Relaxed structures: R-3m PtCoO2(01-12) on F-43m BeTe(110)

4 cells of PtCoO2(01-12) on 3 of BeTe(110), with [2-1-10] along [001]; the film is strained by +0.2% and −2.8% in the plane and +1.4% along its normal. The learned potential PET-MAD placed the film on the substrate, for up to three pairs of terminations. DFT then relaxed up to 6 Å on each side of the interface, with the rest of the substrate held and the rest of the film rigid, and the same atoms of each slab alone.

The interface (30 Be, 20 Co, 40 O, 20 Pt and 30 Te atoms), relaxed in r2SCAN+rVV10:
140
Lattice="0 5.6448 0 -11.9745 0 0 0 0 44.8" pbc="T T F"
Te -11.969 1.301 7.219
Te -7.978 1.301 7.219
Te -3.986 1.301 7.219
Be -9.974 2.413 7.86
Be -5.982 2.413 7.86
Be -1.991 2.413 7.86
Be -11.972 0.013 9.3
Be -7.981 0.013 9.3
Be -3.989 0.013 9.3
Te -9.976 4.237 9.383
Te -5.985 4.237 9.383
Te -1.993 4.237 9.383
Te -11.973 1.399 11.347
Te -7.981 1.399 11.347
Te -3.99 1.399 11.347
Be -9.977 2.812 11.374
Be -5.985 2.812 11.374
Be -1.994 2.812 11.374
Be -7.983 0 13.344
Be -3.992 0 13.344
Be 0 0 13.344
Te -9.979 4.234 13.344
Te -5.987 4.234 13.344
Te -1.996 4.234 13.344
Te -7.983 1.411 15.34
Te -3.992 1.411 15.34
Te 0 1.411 15.34
Be -9.979 2.822 15.34
Be -5.987 2.822 15.34
Be -1.996 2.822 15.34
Be -7.983 0 17.335
Be -3.992 0 17.335
Be 0 0 17.335
Te -9.979 4.234 17.335
Te -5.987 4.234 17.335
Te -1.996 4.234 17.335
Te -7.983 1.411 19.331
Te -3.992 1.411 19.331
Te 0 1.411 19.331
Be -9.979 2.822 19.331
Be -5.987 2.822 19.331
Be -1.996 2.822 19.331
Te -6.008 4.276 21.224
Be -8.009 0.017 21.347
Te -1.952 4.253 21.286
Be -3.968 5.596 21.267
Be -11.942 0.053 21.404
Te -9.972 4.229 21.379
Be -5.96 2.72 23.023
Te -3.995 1.423 23.163
Be -2.026 2.796 23.223
Te -7.937 1.386 23.394
Be -9.911 2.841 23.426
Te -11.951 1.502 23.457
Te -5.718 4.062 24.923
Te -2.238 4.425 24.969
Be -4.202 0.159 25.212
Te -9.886 4.369 25.413
Be -7.494 5.569 25.393
Be -0.312 0.13 25.495
O -7.063 0.303 26.854
O -0.917 0.317 26.945
O -0.921 3.009 27.038
O -7.064 3.03 27.067
Pt -5.057 0.308 27.423
Co -2.018 4.449 27.479
Co -8.079 1.68 27.634
Co -2.042 1.685 27.571
Pt -5.157 3.079 27.593
Co -8.121 4.457 27.566
Pt -11.034 0.287 27.661
Pt -11.056 3.048 27.686
O -3.176 0.242 28.057
O -3.188 3.09 28.088
O -9.165 0.251 28.197
O -9.164 3.068 28.234
O -7.533 1.653 29.426
O -1.563 1.663 29.383
O -7.527 4.499 29.402
O -1.554 4.499 29.386
Co -2.668 0.252 29.925
Pt -5.64 1.66 29.948
Co -2.66 3.089 29.93
Co -8.64 0.251 29.98
Pt -11.651 1.669 29.966
Co -8.629 3.081 29.995
Pt -11.658 4.493 30.012
Pt -5.648 4.504 29.964
O -9.754 1.67 30.538
O -3.759 1.672 30.512
O -9.752 4.488 30.543
O -3.76 4.494 30.516
O -8.115 0.258 31.791
O -2.131 0.259 31.762
O -8.113 3.081 31.799
O -2.131 3.081 31.767
Pt -6.228 0.259 32.341
Pt -0.24 0.259 32.341
Co -9.221 1.67 32.343
Co -3.234 1.67 32.343
Pt -6.228 3.081 32.341
Pt -0.24 3.081 32.341
Co -9.221 4.493 32.343
Co -3.234 4.493 32.343
O -10.323 0.259 32.898
O -4.336 0.259 32.898
O -10.323 3.081 32.898
O -4.336 3.081 32.898
O -8.684 1.67 34.143
O -2.697 1.67 34.143
O -8.684 4.492 34.143
O -2.697 4.492 34.143
Co -9.779 0.258 34.72
Co -3.791 0.258 34.72
Pt -6.788 1.669 34.677
Pt -0.801 1.669 34.677
Co -9.779 3.08 34.72
Co -3.791 3.08 34.72
Pt -6.788 4.491 34.677
Pt -0.801 4.491 34.677
O -10.882 1.669 35.265
O -4.894 1.669 35.265
O -10.882 4.491 35.265
O -4.894 4.491 35.265
O -9.252 0.257 36.542
O -3.265 0.257 36.542
O -9.252 3.079 36.542
O -3.265 3.079 36.542
Pt -7.323 0.259 37.012
Pt -1.336 0.259 37.012
Pt -7.323 3.081 37.012
Pt -1.336 3.081 37.012
Co -10.427 1.666 37.064
Co -4.44 1.666 37.064
Co -10.427 4.488 37.064
Co -4.44 4.488 37.064
O -11.464 0.255 37.627
O -5.476 0.255 37.627
O -11.464 3.077 37.627
O -5.476 3.077 37.627

The strained slab of R-3m PtCoO2(01-12) alone (20 Co, 40 O and 20 Pt atoms), relaxed in r2SCAN+rVV10:
80
Lattice="0 5.6448 0 -11.9745 0 0 0 0 24" pbc="T T F"
O -6.908 0.27 6.698
O -0.921 0.27 6.698
O -6.908 3.093 6.698
O -0.921 3.093 6.698
Pt -11.043 0.271 7.309
Pt -5.056 0.271 7.309
Co -7.942 1.681 7.26
Co -1.954 1.681 7.26
Pt -11.043 3.093 7.309
Pt -5.056 3.093 7.309
Co -7.942 4.504 7.26
Co -1.954 4.504 7.26
O -9.113 0.27 7.791
O -3.126 0.27 7.791
O -9.113 3.093 7.791
O -3.126 3.093 7.791
O -7.504 1.681 9.072
O -1.516 1.682 9.072
O -7.504 4.504 9.072
O -1.516 4.504 9.072
Co -8.612 0.27 9.61
Co -2.624 0.27 9.61
Pt -11.607 1.681 9.646
Pt -5.62 1.681 9.646
Co -8.611 3.093 9.61
Co -2.624 3.093 9.61
Pt -11.608 4.504 9.646
Pt -5.62 4.504 9.646
O -9.717 1.682 10.188
O -3.73 1.681 10.188
O -9.717 4.504 10.188
O -3.729 4.504 10.188
O -8.083 0.27 11.441
O -2.096 0.27 11.441
O -8.083 3.093 11.441
O -2.096 3.093 11.441
Pt -6.194 0.27 12
Pt -0.206 0.27 12
Co -9.187 1.681 12.002
Co -3.2 1.681 12.002
Pt -6.194 3.092 12
Pt -0.206 3.092 12
Co -9.187 4.504 12.002
Co -3.2 4.504 12.002
O -10.29 0.27 12.558
O -4.302 0.27 12.558
O -10.29 3.092 12.558
O -4.302 3.092 12.558
O -8.65 1.681 13.802
O -2.663 1.681 13.802
O -8.65 4.503 13.802
O -2.663 4.503 13.802
Pt -6.755 1.68 14.336
Pt -0.767 1.68 14.336
Pt -6.755 4.502 14.336
Pt -0.767 4.502 14.336
Co -9.745 0.269 14.379
Co -3.757 0.269 14.379
Co -9.745 3.091 14.379
Co -3.757 3.091 14.379
O -10.848 1.68 14.924
O -4.86 1.68 14.924
O -10.848 4.502 14.924
O -4.86 4.502 14.924
O -9.218 0.268 16.201
O -3.231 0.268 16.201
O -9.218 3.09 16.201
O -3.231 3.09 16.201
Pt -7.289 0.27 16.672
Pt -1.302 0.27 16.672
Co -10.393 1.677 16.724
Co -4.406 1.677 16.724
Pt -7.289 3.092 16.672
Pt -1.302 3.092 16.672
Co -10.393 4.5 16.724
Co -4.406 4.5 16.724
O -11.43 0.266 17.287
O -5.442 0.266 17.287
O -11.43 3.088 17.287
O -5.442 3.088 17.287
